Relaxed surfaces of SSe2 (C2)

Miller indices refer to the conventional cell with roughly a = 7.5 Å, b = 4.3 Å, c = 4.8 Å, beta = 90.5°. A slab's termination, or an adsorbate's site, needn't be the most stable one. Unless it was free, the lattice is the bulk crystal's, which may come from another functional.

A (100) slab (4 S and 8 Se atoms), relaxed in r2SCAN+rVV10:
12
Lattice="4.8238 0 0 0 4.4476 0 0 0 26.5061" pbc="T T F"
Se 3.221 0.431 6.941
S 4.807 3.56 7.733
Se 1.543 0.468 8.615
Se 3.217 2.701 10.59
S 4.778 1.341 11.432
Se 1.517 2.708 12.263
Se 3.177 0.484 14.243
S 4.739 3.564 15.074
Se 1.477 0.477 15.916
Se 3.151 2.692 17.891
S 4.711 1.336 18.773
Se 1.473 2.655 19.565

A (201) slab (12 S and 24 Se atoms), relaxed in r2SCAN+rVV10 with the first 18 atoms held:
36
Lattice="6.4742 0 0 -3.4188 8.354 0 0 0 31.2474" pbc="T T F"
Se 1.984 1.142 11.446
Se 3.512 5.319 11.446
S -0.471 3.493 12.732
S 1.056 7.67 12.732
Se 2.61 3.281 14.019
Se -2.336 7.458 14.019
Se 4.832 2.468 14.337
Se -0.114 6.645 14.337
S 0.849 0.642 15.624
S 2.377 4.819 15.624
Se 3.93 0.43 16.91
Se -1.016 4.607 16.91
Se 1.206 3.795 17.229
Se 2.733 7.972 17.229
S 3.697 1.968 18.515
S -1.25 6.146 18.515
Se 0.304 1.757 19.801
Se 1.832 5.934 19.801
S 0.041 2.187 7.097
Se -1.718 5.215 7.984
Se 3.396 0.884 8.157
Se 0.37 4.03 8.208
Se 5.702 0.485 8.308
S 3.05 2.285 9.83
S -1.811 6.377 9.829
Se 1.319 6.158 11.117
Se -0.237 1.928 11.169
Se 2.519 0.971 20.125
Se 4.044 5.119 20.091
S 0.182 3.325 21.394
S 1.687 7.476 21.439
Se 3.501 3.724 22.983
Se -1.508 7.143 23.046
Se -0.997 2.471 23.064
Se 0.841 6.649 23.275
S 4.047 5.532 24.19
